Relaxed crystal structures

CaNi (Cmcm), relaxed in r2SCAN:
{"group": "Cmcm", "cell": {"a": 4.245, "b": 10.146, "c": 4.05}, "sites": [["Ca", "4c", 0, 0.1437, 0.25], ["Ni", "4c", 0, 0.454, 0.25]]}
